Relaxed surfaces of Ta2Ni21B6 (Fm-3m)

Miller indices refer to the conventional cell with roughly a = 10.4 Å. A slab's termination, or an adsorbate's site, needn't be the most stable one. Unless it was free, the lattice is the bulk crystal's, which may come from another functional.

A (111) slab (12 B, 42 Ni and 4 Ta atoms), relaxed in r2SCAN:
58
Lattice="7.371 0 0 -3.6855 6.3835 0 0 0 25.5423" pbc="T T F"
Ni 1.98 1.143 7.52
Ni 5.391 1.143 7.52
Ni 3.686 4.097 7.52
Ni 0 2.765 7.774
Ni -1.291 5.001 7.774
Ni 1.291 5.001 7.774
B 3.686 0.182 8.048
B 2 3.101 8.048
B 5.371 3.101 8.048
Ta 0 0 8.33
Ni 3.686 2.128 8.841
Ni 2.437 0.04 9.763
Ni 4.934 0.04 9.763
Ni 1.253 2.09 9.763
Ni 6.118 2.09 9.763
Ni 0 4.256 9.769
Ni 2.502 4.253 9.763
Ni 4.869 4.253 9.763
Ni 0 0 10.704
Ta 3.686 2.128 11.256
B 0 1.982 11.376
B -1.969 5.393 11.376
B 1.969 5.393 11.376
Ni -1.256 3.531 11.816
Ni 1.256 3.531 11.816
Ni 0 5.706 11.816
Ni 1.711 0.988 12.074
Ni 5.66 0.988 12.074
Ni 3.686 4.407 12.074
Ni 0 1.976 13.468
Ni -1.974 5.395 13.468
Ni 1.974 5.395 13.468
Ni 3.686 0.678 13.726
Ni 2.43 2.853 13.726
Ni 4.941 2.853 13.726
B 1.716 0.991 14.167
B 5.655 0.991 14.167
B 3.686 4.402 14.167
Ta 0 4.256 14.286
Ni 0 0 14.838
Ni -1.184 2.13 15.779
Ni 1.184 2.13 15.779
Ni 3.686 2.128 15.774
Ni -2.432 4.293 15.779
Ni 2.432 4.293 15.779
Ni -1.249 6.343 15.779
Ni 1.249 6.343 15.779
Ni 0 4.256 16.701
Ta 0 0 17.212
B -1.685 3.283 17.495
B 1.685 3.283 17.495
B 0 6.202 17.495
Ni 2.395 1.383 17.768
Ni 4.976 1.383 17.768
Ni 3.686 3.618 17.768
Ni 0 2.287 18.023
Ni -1.705 5.24 18.023
Ni 1.705 5.24 18.023

A (110) slab (18 B, 63 Ni and 6 Ta atoms), relaxed in r2SCAN with the first 29 atoms held:
87
Lattice="7.371 0 0 0 10.4242 0 0 0 24.7819" pbc="T T F"
Ni 3.686 5.212 11.136
Ni 1.255 1.775 11.216
Ni 6.116 1.775 11.216
Ni 1.255 8.649 11.216
Ni 6.116 8.649 11.216
Ni 0 4.004 11.669
B 1.712 5.212 11.673
B 5.659 5.212 11.673
Ni 0 6.42 11.669
B 1.974 0 11.935
B 5.397 0 11.935
Ni 3.686 1.208 11.938
Ni 3.686 9.216 11.938
Ni 2.43 3.437 12.391
Ni 4.941 3.437 12.391
Ni 2.43 6.988 12.391
Ni 4.941 6.988 12.391
Ni 0 0 12.472
Ni 1.978 1.208 13.646
Ni 5.393 1.208 13.646
B 3.686 2.421 13.646
Ta 0 2.606 13.646
Ni 1.175 5.212 13.646
Ni 3.686 5.212 13.646
Ni 6.196 5.212 13.646
Ta 0 7.818 13.646
B 3.686 8.003 13.646
Ni 1.978 9.216 13.646
Ni 5.393 9.216 13.646
Ni 0 0 7.596
Ni 2.486 3.484 7.714
Ni 4.885 3.484 7.714
Ni 2.486 6.941 7.714
Ni 4.885 6.941 7.714
Ni 3.686 1.21 7.927
Ni 3.686 9.214 7.927
B 2.01 0 8.014
B 5.361 0 8.014
Ni 0 3.966 8.234
Ni 0 6.458 8.234
B 1.618 5.212 8.263
B 5.753 5.212 8.263
Ni 1.279 1.742 8.697
Ni 6.092 1.742 8.697
Ni 1.279 8.682 8.697
Ni 6.092 8.682 8.697
Ni 3.686 5.212 8.789
Ta 3.686 2.601 9.903
B 0 2.807 9.925
B 0 7.618 9.925
Ta 3.686 7.823 9.903
Ni 0 0 9.989
Ni 2.515 0 9.978
Ni 4.856 0 9.978
Ni 1.696 4.003 9.982
Ni 5.675 4.003 9.982
Ni 1.696 6.422 9.982
Ni 5.675 6.422 9.982
Ni 0 0 14.815
Ni 2.444 3.433 14.928
Ni 4.927 3.433 14.928
Ni 2.444 6.991 14.928
Ni 4.927 6.991 14.928
Ni 3.686 1.197 15.31
Ni 3.686 9.228 15.31
B 1.955 0 15.361
B 5.416 0 15.361
Ni 0 4.021 15.569
Ni 0 6.403 15.569
B 1.731 5.212 15.662
B 5.64 5.212 15.662
Ni 1.273 1.8 16.196
Ni 6.098 1.8 16.196
Ni 1.273 8.625 16.196
Ni 6.098 8.625 16.196
Ni 3.686 5.212 16.391
Ta 3.686 2.673 17.111
Ta 3.686 7.751 17.111
Ni 0 0 17.223
Ni 2.515 0 17.235
Ni 4.856 0 17.235
B 0 2.858 17.23
B 0 7.566 17.23
Ni 1.626 3.998 17.322
Ni 5.745 3.998 17.322
Ni 1.626 6.426 17.322
Ni 5.745 6.426 17.322

A (100) slab (12 B, 42 Ni and 4 Ta atoms), relaxed in r2SCAN with the first 25 atoms held:
58
Lattice="7.371 0 0 0 7.371 0 0 0 24.1165" pbc="T T F"
B 3.686 3.686 9.871
Ta 3.686 0 10.056
Ta 0 3.686 10.056
B 0 0 10.241
Ni 2.43 2.43 10.887
Ni 4.941 2.43 10.887
Ni 2.43 4.941 10.887
Ni 4.941 4.941 10.887
Ni 1.708 0 11.454
Ni 5.663 0 11.454
Ni 0 1.708 11.454
Ni 0 5.663 11.454
Ni 3.686 1.175 12.662
B 1.712 1.712 12.662
B 5.659 1.712 12.662
Ni 1.175 3.686 12.662
Ni 3.686 3.686 12.662
Ni 6.196 3.686 12.662
B 1.712 5.659 12.662
B 5.659 5.659 12.662
Ni 3.686 6.196 12.662
Ni 1.708 0 13.87
Ni 5.663 0 13.87
Ni 0 1.708 13.87
Ni 0 5.663 13.87
Ni 0 0 7.571
Ni 2.503 0 7.606
Ni 4.868 0 7.606
B 1.872 1.872 7.577
B 5.499 1.872 7.577
Ni 0 2.503 7.606
Ni 0 4.868 7.606
B 1.872 5.499 7.577
B 5.499 5.499 7.577
Ni 3.686 1.983 8.51
Ni 1.983 3.686 8.51
Ni 5.388 3.686 8.51
Ni 3.686 5.388 8.51
Ni 1.254 1.254 9.312
Ni 6.117 1.254 9.312
Ni 1.254 6.117 9.312
Ni 6.117 6.117 9.312
Ni 2.418 2.418 14.428
Ni 4.953 2.418 14.428
Ni 2.418 4.953 14.428
Ni 4.953 4.953 14.428
B 0 0 15.184
Ta 3.686 0 15.259
Ta 0 3.686 15.259
B 3.686 3.686 15.431
Ni 1.273 1.273 16.085
Ni 6.098 1.273 16.085
Ni 1.273 6.098 16.085
Ni 6.098 6.098 16.085
Ni 3.686 1.98 16.576
Ni 1.98 3.686 16.576
Ni 5.391 3.686 16.576
Ni 3.686 5.391 16.576

A (311) slab (24 B, 84 Ni and 8 Ta atoms), relaxed in r2SCAN:
116
Lattice="7.371 0 0 -3.6855 12.2235 0 0 0 26.7438" pbc="T T F"
Ni 3.685 7.85 7.555
Ni 2.482 3.112 7.711
Ni 4.89 3.113 7.711
Ni -1.232 6.988 7.727
Ni 1.232 6.987 7.727
Ni 0 10.907 7.768
B -1.879 11.529 7.93
B 1.878 11.53 7.93
B 0 5.446 8.118
Ta 3.685 5.519 8.073
Ni -2 9.495 8.129
Ni 2 9.496 8.129
Ni 0 3.391 8.34
Ni 3.686 1.07 8.533
Ni 1.2 1.063 8.653
Ni 6.171 1.063 8.653
Ni 3.686 11.127 8.706
Ni 1.649 4.961 9.157
Ni 5.722 4.961 9.157
B 3.685 9.036 9.2
Ta 0 8.881 9.365
B 1.67 2.911 9.464
B 5.701 2.911 9.464
Ni 2.432 7.418 9.669
Ni 4.939 7.418 9.67
Ni 3.686 3.365 9.784
Ni -1.251 11.449 9.791
Ni 1.251 11.449 9.791
Ni 0 6.528 9.915
Ni 0 2.371 10.563
Ni 3.685 5.526 10.717
Ni -2.447 9.665 10.728
Ni 2.447 9.665 10.728
Ni 2.438 1.488 10.776
Ni 4.932 1.488 10.776
Ta 3.685 12.2 10.949
B -1.706 6.002 10.983
B 1.706 6.002 10.983
B 0 12.141 11.234
Ni 1.703 3.921 11.324
Ni 5.668 3.921 11.324
Ni 0 10.056 11.532
Ni -1.176 7.784 11.825
Ni 1.176 7.784 11.825
Ni 3.686 7.779 11.824
Ni 0 5.469 12.065
Ni -1.719 11.616 12.275
Ni 1.719 11.616 12.275
B 0 3.399 12.413
Ta 3.686 3.323 12.574
B -1.718 9.566 12.641
B 1.718 9.566 12.641
Ni 1.254 1.831 12.779
Ni 6.117 1.831 12.779
Ni 2.428 5.891 12.881
Ni 4.943 5.891 12.881
Ni 3.686 10.048 12.885
Ni 3.685 0.937 13.01
Ni 0 9.064 13.734
Ni 1.257 4.11 13.863
Ni 6.114 4.11 13.863
Ni 3.686 12.176 13.859
Ni -2.431 8.17 13.964
Ni 2.431 8.17 13.965
B 1.967 0.435 14.103
B 5.404 0.435 14.103
Ta 0 6.678 14.17
B 3.686 6.602 14.331
Ni -1.719 10.609 14.469
Ni 1.719 10.609 14.469
Ni 3.686 4.532 14.679
Ni 0 2.222 14.92
Ni 2.51 2.217 14.919
Ni 4.861 2.217 14.919
Ni 0 12.169 15.211
Ni 1.983 6.08 15.419
Ni 5.388 6.08 15.419
B 0 10.083 15.51
B 1.98 3.999 15.76
B 5.391 3.999 15.76
Ta 3.686 10.024 15.794
Ni 1.239 0.336 16.016
Ni 6.132 0.336 16.016
Ni 0 4.475 16.027
Ni -1.247 8.513 15.968
Ni 1.247 8.513 15.968
Ni 3.685 7.63 16.181
Ni 3.686 3.473 16.829
Ni 0 6.636 16.959
Ni -1.251 10.776 16.953
Ni 1.251 10.776 16.953
Ni 1.254 2.583 17.074
Ni 6.118 2.583 17.074
B -2.015 7.09 17.28
B 2.015 7.09 17.279
Ta 3.685 1.12 17.378
B 0 0.965 17.544
Ni 2.036 5.04 17.587
Ni 5.335 5.04 17.587
Ni 3.685 11.097 18.038
Ni -2.486 8.938 18.091
Ni 2.485 8.938 18.091
Ni 0 8.931 18.211
Ni 3.686 6.61 18.404
Ni 1.686 0.505 18.615
Ni 5.685 0.506 18.615
B 3.686 4.555 18.626
Ta 0 4.482 18.671
B -1.878 10.695 18.814
B 1.879 10.695 18.814
Ni 2.453 3.014 19.017
Ni 4.918 3.013 19.017
Ni -1.204 6.888 19.033
Ni 1.204 6.889 19.033
Ni 0 11.318 18.976
Ni 0 2.151 19.188
